Relaxed structures from a DFT study of gaseous CuHF; name: fluorohydridocopper

They can include metastable forms and fragments. An ion may have rearranged or come apart. Learned potentials proposed many of the starting structures.

The neutral form of CuHF (1 Cu, 1 F and 1 H atoms, doublet), relaxed in ωB97X-D3(BJ):
3
pbc="F F F"
Cu -0.055 -0.072 -0.022
H -0.925 -1.218 -0.377
F 0.98 1.291 0.399

The cation of CuHF (1 Cu, 1 F and 1 H atoms, charge +1, singlet), relaxed in ωB97X-D3(BJ):
3
pbc="F F F"
Cu 1.09 -1.056 -0.566
H -0.997 0.603 0.374
F -0.093 0.453 0.192

The anion of CuHF (1 Cu, 1 F and 1 H atoms, charge -1, singlet), relaxed in ωB97X-D3(BJ):
3
pbc="F F F"
Cu -0.069 -0.083 -0.029
H -1.006 -1.213 -0.421
F 1.075 1.296 0.45
